Relaxed structures from a DFT study of a regular Si-Si bond near the interface of SiO2 on Si0.5Ge0.5(001) strained to Si

They can include metastable forms and reference structures, such as a clean host or a free molecule. Learned potentials proposed many of the starting structures, and made any amorphous part.

A periodic cell (Ge44H6O69Si89, charge +2), relaxed in r2SCAN:
208
Lattice="10.8886 0 0 0 10.8886 0 0.5626 0.159 30.5215" pbc="T T T"
O 2.857 8.177 0.129
O 8.379 2.683 0.247
Si 4.396 4.142 0.61
Si 1.686 7.097 0.551
Si 3.938 9.335 0.595
Si 1.311 1.248 0.679
Si 7.29 1.548 0.737
Si 7.492 7.352 0.729
Si 9.133 9.104 0.712
Si 9.449 3.801 0.815
Si 2.8 5.406 1.848
Ge 0.132 8.239 1.944
Ge 5.62 8.239 1.921
Ge 5.72 2.799 2.033
Si 8.307 5.509 1.98
Si 2.816 10.896 1.978
Si 8.291 10.828 2.098
Ge 0.118 2.656 2.153
Ge 4.221 1.395 3.335
Ge 4.205 6.777 3.272
Si 1.536 4.103 3.37
Si 7.018 4.166 3.441
Ge 9.713 6.802 3.405
Si 1.495 9.563 3.389
Ge 9.63 1.282 3.52
Si 6.883 9.565 3.453
Si 2.88 8.187 4.724
Si 2.891 2.779 4.767
Si 8.324 2.776 4.835
Ge 0.174 5.41 4.835
Ge 5.559 5.45 4.808
Si 8.312 8.209 4.776
Ge 5.536 10.91 4.848
Ge 0.153 10.822 4.9
Ge 1.549 1.396 6.187
Ge 6.965 1.405 6.218
Si 4.197 4.1 6.204
Si 9.665 4.081 6.229
Ge 1.57 6.831 6.188
Ge 6.975 6.841 6.187
Si 4.162 9.524 6.189
Si 9.623 9.505 6.243
Ge 0.164 2.756 7.641
Ge 5.589 2.79 7.634
Si 2.875 5.438 7.622
Si 8.303 5.432 7.593
Ge 0.161 8.187 7.626
Ge 5.583 8.225 7.611
Si 2.838 10.868 7.595
Si 8.3 10.886 7.621
Ge 4.173 1.373 8.971
Ge 9.643 1.369 9.039
Si 1.544 4.102 9.023
Si 6.984 4.126 9.024
Ge 4.215 6.82 9.028
Ge 9.645 6.794 8.999
Si 1.528 9.543 9.025
Si 6.967 9.558 9.018
Si 2.888 2.762 10.41
Si 8.315 2.796 10.431
Ge 11.035 5.419 10.428
Si 2.882 8.221 10.431
Si 8.304 8.182 10.389
Ge 5.556 10.902 10.385
Ge 5.608 5.442 10.46
Ge 11.022 10.847 10.452
Ge 1.56 1.37 11.805
Ge 6.897 1.441 11.779
Si 4.203 4.098 11.832
Ge 1.547 6.809 11.81
Si 9.6 9.496 11.811
Si 4.225 9.57 11.826
Si 9.634 4.133 11.852
Ge 7.003 6.838 11.867
Si 8.185 10.861 13.091
Ge 11.084 2.792 13.177
Si 2.903 5.444 13.232
Ge 11 8.15 13.222
Ge 5.618 8.259 13.249
Si 2.928 10.922 13.232
Ge 5.585 2.831 13.298
Si 8.331 5.464 13.314
Ge 9.54 1.382 14.373
Si 1.583 9.489 14.525
Si 1.57 4.095 14.61
Ge 4.255 6.846 14.631
Ge 4.236 1.4 14.715
Si 6.972 4.171 14.731
Si 6.973 9.609 14.678
Ge 9.686 6.8 14.787
Si 10.613 10.463 15.389
Si 8.272 2.628 15.946
Si 2.775 8.126 15.996
Si 2.856 2.77 16.083
Ge 11.073 5.288 16.122
Si 8.434 8.396 16.101
Ge 5.696 5.626 16.168
Ge 5.562 10.864 16.167
O 1.871 1.729 16.962
O 10.698 10.887 17.119
Si 9.986 3.469 17.252
Si 7.187 1.175 17.445
Si 4.036 4.439 17.401
Si 1.726 6.541 17.406
Si 3.943 9.568 17.378
Si 0.422 1.573 17.661
Ge 6.951 7.2 17.744
Si 9.37 9.859 17.688
O 2.903 5.517 17.918
H 3.009 10.519 18.04
O 8.277 0.093 18.07
H 9.602 3.831 18.632
O 6.692 2.06 18.705
O 4.849 3.922 18.705
O 1.039 7.258 18.694
Si 5.332 8.546 18.907
O 9.947 9.022 18.931
O 0.458 1.208 19.204
Si 6.219 3.433 19.418
O 7.435 4.517 19.37
O 9.571 6.403 19.466
Si 10.617 7.647 19.553
Si 7.975 6.04 19.662
O 5.926 9.84 19.738
O 4.743 7.5 20.027
Si 10.966 1.175 20.774
O 5.828 3.132 20.931
O 9.358 1.065 21.01
O 11.076 8.053 21.041
O 4.698 0.781 21.324
O 7.752 6.315 21.251
Si 5.649 10.373 21.258
O 0.641 2.546 21.36
O 0.747 10.701 21.352
O 3.249 2.913 21.57
Si 4.548 7.632 21.646
Si 4.724 2.328 21.803
O 7.071 10.788 21.872
O 1.593 4.916 21.98
O 3.029 7.218 22
O 4.908 9.165 22.047
Si 10.975 9.366 22.002
Si 8.617 0.174 22.163
Si 1.798 3.304 22.187
O 9.392 9.642 22.237
O 5.522 6.64 22.452
Si 7.018 6.094 22.694
Si 2.358 6.029 22.872
O 7.016 4.535 23.145
O 5.242 2.513 23.324
O 0.839 9.098 23.39
O 8.758 0.956 23.557
O 3.536 5.215 23.629
O 1.601 2.797 23.699
O 7.683 6.965 23.883
O 1.409 6.634 24.021
Si 6.25 3.496 24.137
H 2.071 3.224 24.424
Si 0.685 7.977 24.544
O 10.031 7.637 24.751
Si 8.131 1.202 25.018
O 7.262 2.566 24.981
O 5.4 4.373 25.2
Si 3.972 5.115 25.174
Si 8.576 7.184 25.216
O 7.222 10.8 25.428
O 2.803 4.2 25.837
O 4.072 6.578 25.837
O 1.307 8.511 25.917
O 9.372 1.414 26.032
O 8.673 5.776 26.029
O 7.996 8.359 26.178
O 5.473 8.83 26.199
H 2.79 10.541 26.285
Si 6.919 9.547 26.415
O 0.796 2.69 26.675
Si 4.586 7.67 26.917
Si 2.159 9.404 26.961
Si 10.196 2.228 27.149
Si 2.076 3.559 27.128
O 9.384 3.593 27.501
Si 8.984 5.168 27.495
O 3.306 8.412 27.579
O 3.158 2.603 27.853
O 5.314 4.171 27.93
O 6.954 10.163 27.924
O 5.468 6.852 28.017
O 1.677 4.774 28.107
O 10.217 6.028 28.147
O 1.169 9.971 28.117
O 5.439 1.47 28.238
O 10.391 1.192 28.391
O 7.646 5.336 28.386
Si 4.61 2.827 28.515
Si 6.056 5.46 28.599
Si 6.196 0.236 28.973
Si 0.607 5.549 29.024
Si 11.044 10.766 29.084
O 9.919 9.736 29.663
O 1.411 6.755 29.752
H 7.754 7.278 29.823
O 5.116 10.233 29.8
O 7.279 0.909 29.966
O 4.449 3.119 30.109
O 10.923 4.508 30.114
H 2.422 2.276 30.162
O 5.759 5.401 30.207
O 0.914 0.321 30.446

A periodic cell (Ge44H6O69Si89), relaxed in r2SCAN:
208
Lattice="10.8886 0 0 0 10.8886 0 0.5626 0.159 30.5215" pbc="T T T"
O 2.869 8.166 0.123
O 8.384 2.677 0.24
Si 4.399 4.138 0.629
Si 1.694 7.091 0.569
Si 3.94 9.326 0.614
Si 1.32 1.25 0.699
Si 7.502 7.354 0.747
Si 9.145 9.101 0.735
Si 7.293 1.548 0.751
Si 9.447 3.795 0.831
Si 2.799 5.398 1.849
Ge 0.146 8.235 1.949
Ge 5.625 8.238 1.93
Ge 5.731 2.801 2.04
Si 8.312 5.505 1.986
Si 2.82 10.889 1.986
Si 8.289 10.827 2.098
Ge 0.112 2.651 2.162
Ge 4.226 1.395 3.344
Ge 4.206 6.771 3.284
Si 1.537 4.098 3.382
Ge 9.719 6.801 3.413
Si 1.497 9.563 3.408
Ge 9.625 1.278 3.537
Si 7.024 4.169 3.46
Si 6.887 9.566 3.465
Si 2.883 8.187 4.721
Si 2.897 2.779 4.766
Si 8.328 2.777 4.837
Ge 0.177 5.41 4.837
Ge 5.557 5.447 4.81
Si 8.319 8.211 4.772
Ge 0.152 10.823 4.9
Ge 5.541 10.91 4.854
Ge 1.554 1.396 6.191
Ge 6.97 1.411 6.229
Si 4.197 4.098 6.216
Si 9.668 4.082 6.239
Ge 1.575 6.834 6.195
Ge 6.981 6.843 6.185
Si 4.164 9.521 6.196
Si 9.626 9.506 6.251
Ge 0.171 2.756 7.633
Ge 5.59 2.792 7.635
Si 2.875 5.44 7.62
Si 8.304 5.438 7.586
Ge 0.163 8.195 7.622
Ge 5.595 8.228 7.602
Si 2.84 10.868 7.593
Si 8.303 10.886 7.62
Ge 4.175 1.372 8.977
Ge 9.65 1.371 9.039
Si 1.542 4.102 9.024
Si 6.985 4.135 9.024
Ge 4.225 6.824 9.025
Ge 9.645 6.802 8.998
Si 1.532 9.547 9.032
Si 6.968 9.562 9.021
Si 2.886 2.765 10.408
Si 8.322 2.807 10.415
Ge 11.027 5.419 10.409
Si 2.9 8.228 10.423
Si 8.306 8.192 10.386
Ge 5.554 10.901 10.39
Ge 5.608 5.444 10.459
Ge 11.027 10.851 10.453
Ge 1.569 1.373 11.813
Ge 6.909 1.45 11.764
Si 4.211 4.09 11.835
Si 9.643 4.136 11.848
Ge 1.568 6.794 11.781
Si 9.611 9.494 11.815
Si 4.232 9.571 11.841
Ge 7.006 6.842 11.868
Si 8.206 10.892 13.079
Ge 11.079 2.8 13.171
Si 2.913 5.442 13.225
Ge 11.04 8.132 13.18
Ge 5.591 2.82 13.297
Si 8.325 5.459 13.31
Ge 5.633 8.265 13.262
Si 2.921 10.914 13.251
Ge 9.581 1.378 14.386
Si 1.55 9.51 14.521
Si 1.578 4.093 14.603
Ge 4.256 6.847 14.637
Ge 4.239 1.399 14.728
Si 6.952 4.178 14.738
Ge 9.702 6.805 14.748
Si 6.995 9.646 14.665
Si 10.472 10.326 15.357
Si 8.262 2.623 15.925
Si 2.758 8.143 15.971
Si 8.665 8.617 15.981
Si 2.843 2.763 16.096
Ge 11.061 5.285 16.099
Ge 5.687 5.636 16.189
Ge 5.568 10.852 16.174
O 1.856 1.703 16.956
O 10.636 10.862 17.107
Si 9.977 3.458 17.228
Si 4.005 4.464 17.401
Si 1.694 6.566 17.378
Si 3.962 9.532 17.383
Si 7.174 1.194 17.451
Si 0.386 1.53 17.608
Ge 7.044 7.244 17.671
Si 9.316 9.899 17.786
O 2.866 5.545 17.915
H 3.047 10.486 18.072
O 8.255 0.166 18.181
H 9.609 3.824 18.614
O 6.614 2.104 18.668
O 4.796 3.983 18.743
O 0.982 7.303 18.652
Si 5.373 8.473 18.883
O 9.883 9.059 19.043
O 0.423 1.191 19.172
Si 6.181 3.473 19.406
O 7.417 4.526 19.387
O 9.553 6.407 19.508
Si 7.932 6.073 19.643
Si 10.584 7.657 19.563
O 5.936 9.788 19.736
O 4.731 7.476 20.037
Si 10.957 1.158 20.74
O 5.81 3.136 20.927
O 9.354 1.051 21.014
O 11.1 8.032 21.051
Si 5.654 10.342 21.236
O 4.714 0.762 21.304
O 0.637 2.525 21.34
O 7.731 6.317 21.261
O 0.746 10.694 21.336
O 3.24 2.873 21.588
Si 4.542 7.622 21.643
Si 4.728 2.306 21.788
O 7.071 10.757 21.874
O 1.594 4.897 21.964
O 3.021 7.211 22.01
Si 10.985 9.355 21.989
O 4.899 9.155 22.051
Si 8.616 0.152 22.157
Si 1.785 3.283 22.174
O 9.403 9.628 22.241
O 5.502 6.636 22.482
Si 7.005 6.092 22.692
Si 2.345 6.015 22.861
O 7.005 4.531 23.153
O 5.247 2.486 23.314
O 0.846 9.098 23.387
O 8.75 0.934 23.556
O 3.514 5.197 23.631
O 1.562 2.797 23.694
O 7.673 6.953 23.894
O 1.381 6.615 24.003
Si 6.241 3.479 24.128
H 2.031 3.23 24.416
Si 0.68 7.969 24.53
O 10.022 7.648 24.749
Si 8.129 1.193 25.016
O 7.258 2.555 24.976
O 5.38 4.344 25.195
Si 3.962 5.102 25.17
Si 8.572 7.18 25.218
O 7.221 10.793 25.439
O 2.788 4.2 25.843
O 4.078 6.567 25.828
O 1.314 8.488 25.905
O 9.373 1.416 26.023
O 8.685 5.775 26.033
O 7.991 8.352 26.186
O 5.47 8.824 26.204
H 2.788 10.519 26.278
Si 6.916 9.541 26.429
O 0.798 2.682 26.682
Si 4.586 7.656 26.917
Si 2.152 9.385 26.957
Si 2.075 3.555 27.14
Si 10.195 2.22 27.151
O 9.385 3.588 27.496
Si 8.991 5.165 27.502
O 3.301 8.394 27.573
O 3.164 2.603 27.854
O 5.323 4.16 27.928
O 6.95 10.157 27.933
O 5.469 6.837 28.011
O 1.675 4.77 28.115
O 1.155 9.958 28.098
O 5.434 1.457 28.236
O 10.224 6.023 28.151
O 10.386 1.175 28.381
O 7.648 5.332 28.382
Si 4.616 2.82 28.524
Si 6.058 5.449 28.608
Si 6.193 0.232 28.99
Si 0.609 5.545 29.044
Si 11.048 10.757 29.09
O 9.93 9.733 29.675
O 1.414 6.752 29.759
H 7.762 7.287 29.837
O 5.115 10.227 29.808
O 7.276 0.918 29.966
O 4.464 3.115 30.112
O 10.918 4.497 30.117
H 2.437 2.29 30.194
O 5.759 5.394 30.207
O 0.945 0.328 30.421

A periodic cell (Ge44H6O69Si89, charge +3, net moment 1 μB), relaxed in r2SCAN:
208
Lattice="10.8886 0 0 0 10.8886 0 0.5626 0.159 30.5215" pbc="T T T"
O 2.854 8.186 0.129
O 8.38 2.686 0.25
Si 1.684 7.102 0.53
Si 4.397 4.147 0.588
Si 3.94 9.342 0.576
Si 1.308 1.245 0.653
Si 7.293 1.548 0.723
Si 7.488 7.35 0.714
Si 9.129 9.106 0.693
Si 9.452 3.808 0.8
Si 2.806 5.414 1.844
Ge 0.128 8.243 1.936
Ge 5.622 8.242 1.912
Si 2.818 0.015 1.969
Ge 5.716 2.799 2.025
Si 8.305 5.513 1.978
Ge 0.13 2.661 2.137
Si 8.3 10.83 2.099
Ge 4.222 1.4 3.325
Ge 4.207 6.785 3.26
Si 1.539 4.107 3.357
Si 7.015 4.166 3.425
Ge 9.714 6.808 3.395
Si 1.495 9.568 3.369
Si 6.885 9.567 3.443
Ge 9.64 1.296 3.504
Si 2.881 8.194 4.726
Ge 5.54 0.026 4.846
Si 2.891 2.782 4.769
Si 8.325 2.782 4.838
Ge 0.178 5.415 4.83
Ge 5.561 5.46 4.804
Si 8.313 8.21 4.779
Ge 0.157 10.826 4.896
Ge 1.553 1.394 6.184
Ge 6.968 1.406 6.213
Si 4.2 4.108 6.193
Si 9.67 4.09 6.223
Ge 1.571 6.832 6.181
Ge 6.979 6.839 6.184
Si 4.166 9.531 6.184
Si 9.624 9.515 6.233
Ge 0.165 2.757 7.642
Ge 5.59 2.797 7.634
Si 2.879 5.444 7.628
Si 8.309 5.436 7.603
Ge 0.163 8.195 7.623
Ge 5.585 8.227 7.614
Si 2.849 10.872 7.61
Si 8.304 10.891 7.63
Ge 4.183 1.383 8.977
Ge 9.647 1.376 9.041
Si 1.547 4.102 9.018
Si 6.984 4.127 9.024
Ge 4.218 6.827 9.029
Ge 9.647 6.811 8.996
Si 1.529 9.545 9.025
Si 6.968 9.56 9.016
Si 2.889 2.768 10.423
Si 8.313 2.796 10.444
Ge 11.036 5.43 10.418
Si 2.882 8.224 10.443
Si 8.302 8.189 10.401
Ge 5.565 10.909 10.402
Ge 5.611 5.447 10.468
Ge 11.027 10.852 10.46
Ge 1.567 1.369 11.811
Ge 6.917 1.431 11.802
Si 4.217 4.095 11.838
Si 9.642 4.148 11.842
Ge 1.556 6.796 11.811
Si 9.612 9.494 11.818
Si 4.229 9.571 11.827
Ge 7.006 6.839 11.875
Si 8.211 10.853 13.13
Ge 11.087 2.812 13.166
Si 2.916 5.442 13.243
Ge 11.005 8.132 13.219
Si 2.931 10.918 13.249
Ge 5.595 2.825 13.312
Si 8.336 5.467 13.324
Ge 5.619 8.264 13.258
Ge 9.557 1.419 14.384
Si 1.588 9.469 14.513
Si 1.573 4.098 14.611
Ge 4.254 6.855 14.641
Ge 4.239 1.4 14.724
Si 6.974 4.177 14.743
Si 6.972 9.601 14.699
Ge 9.679 6.806 14.798
Si 10.668 10.53 15.389
Si 8.271 2.639 15.967
Si 2.771 8.129 16.011
Si 2.852 2.77 16.09
Ge 11.075 5.291 16.126
Si 8.387 8.357 16.139
Ge 5.688 5.628 16.178
Ge 5.56 10.866 16.18
O 1.864 1.725 16.956
O 10.7 10.89 17.117
Si 9.989 3.48 17.269
Si 4.034 4.433 17.407
Si 1.726 6.538 17.419
Si 3.939 9.574 17.389
Si 7.19 1.171 17.46
Si 0.422 1.579 17.675
Si 9.369 9.85 17.68
Ge 6.934 7.187 17.763
O 2.903 5.513 17.923
H 3.004 10.527 18.047
O 8.28 10.975 18.068
H 9.619 3.849 18.65
O 6.695 2.05 18.72
O 4.856 3.912 18.699
O 1.036 7.253 18.702
Si 5.322 8.545 18.919
O 9.948 9.015 18.922
O 0.466 1.203 19.211
Si 6.221 3.427 19.428
O 7.439 4.507 19.37
O 9.566 6.402 19.462
Si 10.613 7.645 19.559
Si 7.975 6.028 19.669
O 5.921 9.839 19.74
O 4.73 7.498 20.031
Si 10.964 1.17 20.783
O 5.819 3.137 20.939
O 9.356 1.055 21.003
O 11.067 8.052 21.046
O 7.744 6.313 21.25
O 4.698 0.783 21.324
Si 5.646 10.373 21.264
O 0.632 2.544 21.365
O 0.746 10.697 21.358
O 3.242 2.91 21.574
Si 4.539 7.633 21.653
Si 4.717 2.328 21.81
O 7.069 10.782 21.874
O 1.587 4.915 21.98
O 3.019 7.22 22.002
O 4.9 9.165 22.048
Si 10.973 9.364 22.01
Si 8.615 0.172 22.163
Si 1.79 3.303 22.191
O 9.392 9.642 22.249
O 5.516 6.64 22.452
Si 7.011 6.093 22.694
Si 2.353 6.026 22.873
O 7.012 4.535 23.145
O 5.237 2.511 23.33
O 0.843 9.091 23.394
O 8.756 0.967 23.55
O 3.536 5.213 23.623
O 1.593 2.797 23.703
O 7.679 6.968 23.878
O 1.411 6.627 24.03
Si 6.248 3.495 24.139
H 2.072 3.224 24.422
Si 0.685 7.97 24.547
O 10.03 7.631 24.75
Si 8.131 1.206 25.012
O 7.26 2.568 24.986
O 5.399 4.375 25.203
Si 3.973 5.119 25.167
Si 8.574 7.182 25.208
O 7.226 10.8 25.42
O 2.802 4.208 25.835
O 4.074 6.581 25.833
O 1.301 8.505 25.925
O 9.371 1.413 26.03
O 8.665 5.771 26.02
O 7.996 8.354 26.176
O 5.473 8.836 26.193
H 2.785 10.541 26.276
Si 6.923 9.546 26.403
O 0.798 2.689 26.672
Si 4.588 7.674 26.908
Si 2.161 9.403 26.955
Si 10.196 2.229 27.14
Si 2.08 3.557 27.118
O 9.387 3.594 27.503
Si 8.985 5.167 27.482
O 3.311 8.416 27.578
O 3.163 2.6 27.841
O 5.319 4.176 27.927
O 6.961 10.162 27.916
O 5.471 6.859 28.014
O 1.686 4.765 28.113
O 10.221 6.031 28.131
O 1.18 9.971 28.123
O 5.452 1.479 28.238
O 10.393 1.196 28.39
O 7.653 5.34 28.386
Si 4.612 2.832 28.501
Si 6.062 5.467 28.586
Si 6.203 0.237 28.957
Si 0.609 5.552 29.005
Si 11.043 10.766 29.071
O 9.914 9.735 29.65
O 1.411 6.761 29.738
H 7.754 7.272 29.809
O 5.12 10.238 29.788
O 7.285 0.898 29.966
H 2.418 2.259 30.124
O 4.44 3.125 30.1
O 10.921 4.525 30.11
O 5.766 5.407 30.2
O 0.897 0.314 30.452

A periodic cell (Ge44H6O69Si89), relaxed in r2SCAN:
208
Lattice="10.8886 0 0 0 10.8886 0 0.5626 0.159 30.5215" pbc="T T T"
O 2.877 8.184 0.096
O 8.392 2.698 0.235
Si 4.416 4.157 0.641
Si 1.7 7.115 0.55
Si 3.945 9.346 0.592
Si 1.323 1.27 0.686
Si 7.304 1.57 0.748
Si 7.52 7.368 0.738
Si 9.16 9.114 0.732
Si 9.451 3.813 0.836
Si 2.811 5.423 1.835
Ge 0.168 8.259 1.94
Ge 5.639 8.261 1.904
Si 2.831 0.019 1.967
Ge 5.755 2.825 2.044
Si 8.328 5.526 1.986
Si 8.311 10.849 2.085
Ge 0.129 2.671 2.153
Ge 4.246 1.41 3.324
Ge 4.23 6.793 3.264
Si 1.56 4.117 3.365
Ge 9.749 6.818 3.397
Si 1.523 9.582 3.397
Si 6.909 9.584 3.441
Ge 9.65 1.293 3.526
Si 7.051 4.189 3.461
Si 2.929 2.801 4.743
Si 2.916 8.209 4.704
Si 8.352 8.236 4.744
Ge 5.57 0.042 4.829
Si 8.363 2.795 4.827
Ge 0.211 5.432 4.819
Ge 5.587 5.476 4.797
Ge 0.186 10.846 4.888
Ge 1.595 1.419 6.169
Ge 7.003 1.424 6.207
Si 4.234 4.117 6.193
Si 9.711 4.101 6.218
Ge 1.614 6.85 6.174
Ge 7.027 6.871 6.16
Si 4.203 9.542 6.173
Si 9.66 9.524 6.228
Ge 0.222 2.782 7.61
Ge 5.634 2.814 7.608
Si 2.92 5.46 7.596
Si 8.355 5.467 7.556
Ge 0.206 8.215 7.594
Ge 5.647 8.258 7.574
Si 2.89 10.897 7.566
Si 8.343 10.905 7.597
Ge 4.225 1.396 8.956
Ge 9.697 1.394 9.001
Si 1.6 4.118 9.005
Si 7.04 4.161 8.98
Ge 4.288 6.843 8.983
Ge 9.705 6.816 8.977
Si 1.583 9.569 8.99
Si 7.014 9.585 9.006
Ge 5.617 0.057 10.375
Si 2.945 2.785 10.395
Si 8.388 2.851 10.368
Ge 0.214 5.444 10.391
Ge 5.662 5.456 10.417
Si 8.355 8.199 10.357
Si 2.975 8.261 10.364
Ge 0.191 10.875 10.403
Ge 6.977 1.524 11.727
Ge 1.681 6.821 11.73
Ge 1.614 1.384 11.777
Si 4.284 4.113 11.818
Si 9.718 4.151 11.818
Ge 7.063 6.831 11.835
Si 9.669 9.517 11.755
Si 4.29 9.597 11.8
Si 8.276 10.947 12.996
Ge 11.12 8.143 13.08
Ge 0.252 2.809 13.151
Si 3.008 5.475 13.209
Ge 5.695 8.277 13.197
Si 2.957 10.916 13.209
Ge 5.662 2.864 13.305
Si 8.389 5.45 13.281
Ge 9.643 1.378 14.357
Si 1.579 9.501 14.467
Si 7.076 9.673 14.538
Si 1.656 4.117 14.559
Ge 9.803 6.81 14.64
Ge 4.349 6.895 14.641
Ge 4.271 1.41 14.675
Si 7.075 4.171 14.785
Si 10.698 10.528 15.526
Si 9.023 8.852 15.578
Si 2.778 8.142 15.947
Si 8.35 2.549 15.972
Ge 11.128 5.302 16.043
Si 3 2.883 16.066
Ge 5.606 10.835 16.072
Ge 5.874 5.765 16.211
O 11.067 0.222 17.021
O 2.116 2.038 17.187
Si 10.073 3.485 17.195
Si 3.971 9.578 17.306
Si 7.222 1.015 17.438
Si 4.186 4.535 17.35
Si 1.763 6.528 17.367
Si 0.595 1.667 17.65
Si 8.483 9.027 17.784
O 2.995 5.557 17.88
H 3.078 10.601 17.913
O 8.063 10.612 18.035
Ge 6.874 7.232 18.111
H 9.659 3.916 18.544
O 4.934 3.886 18.648
O 6.74 1.938 18.696
O 0.992 7.143 18.667
O 9.706 8.71 18.83
Si 5.125 8.513 19.011
O 0.5 1.393 19.231
Si 6.233 3.298 19.413
O 7.458 4.366 19.513
Si 10.537 7.482 19.503
O 9.571 6.166 19.552
Si 7.966 5.896 19.79
O 5.748 9.792 19.852
O 4.339 7.596 20.118
Si 10.913 1.162 20.739
O 5.74 2.952 20.896
O 9.295 1.033 20.96
O 11.009 7.989 20.965
O 0.663 10.639 21.255
O 7.793 6.238 21.375
Si 5.553 10.313 21.375
O 4.547 0.676 21.487
O 0.537 2.455 21.537
O 3.163 2.876 21.582
Si 4.405 7.61 21.738
Si 4.622 2.255 21.826
Si 10.895 9.305 21.905
O 6.995 10.795 21.9
Si 8.565 0.144 22.118
O 1.509 4.856 22.085
O 2.912 7.221 22.203
O 4.902 9.084 22.219
O 9.314 9.595 22.161
Si 1.731 3.238 22.266
O 5.434 6.53 22.355
Si 6.926 6.04 22.727
Si 2.25 5.975 22.987
O 6.941 4.478 23.16
O 5.141 2.495 23.343
O 0.754 9.025 23.306
O 8.756 0.901 23.53
O 3.466 5.177 23.699
O 1.637 2.737 23.794
O 7.488 6.925 23.965
Si 6.184 3.437 24.147
O 1.27 6.566 24.122
H 2.122 3.198 24.487
Si 0.56 7.967 24.509
O 9.885 7.678 24.67
Si 8.13 1.161 24.989
O 7.213 2.493 24.951
O 5.371 4.321 25.234
Si 3.957 5.087 25.223
Si 8.48 7.164 25.224
O 7.244 10.749 25.42
O 4.094 6.566 25.84
O 2.792 4.189 25.904
O 1.163 8.551 25.876
O 9.366 1.431 25.997
O 8.682 5.757 26.014
O 7.926 8.306 26.239
O 5.424 8.864 26.241
H 2.74 10.508 26.201
Si 6.893 9.539 26.445
O 0.773 2.694 26.727
Si 4.542 7.68 26.928
Si 2.079 9.404 26.903
Si 10.158 2.229 27.152
Si 2.056 3.554 27.188
O 9.338 3.59 27.5
Si 8.965 5.171 27.496
O 3.209 8.388 27.515
O 3.141 2.6 27.908
O 5.271 4.204 27.943
O 6.954 10.193 27.931
O 1.671 4.79 28.14
O 10.203 6.023 28.145
O 5.412 6.881 28.05
O 1.135 10.012 28.069
O 5.446 1.499 28.23
O 10.322 1.183 28.383
O 7.61 5.371 28.351
Si 4.606 2.843 28.542
Si 6.027 5.488 28.614
Si 6.193 0.266 28.984
Si 0.592 5.571 29.046
Si 11.028 10.783 29.078
O 9.936 9.735 29.67
O 1.393 6.787 29.753
H 7.799 7.292 29.827
O 5.106 10.257 29.785
O 7.272 0.939 29.972
O 4.486 3.124 30.134
O 10.914 4.524 30.123
H 2.447 2.315 30.192
O 5.77 5.417 30.219
O 0.934 0.366 30.401
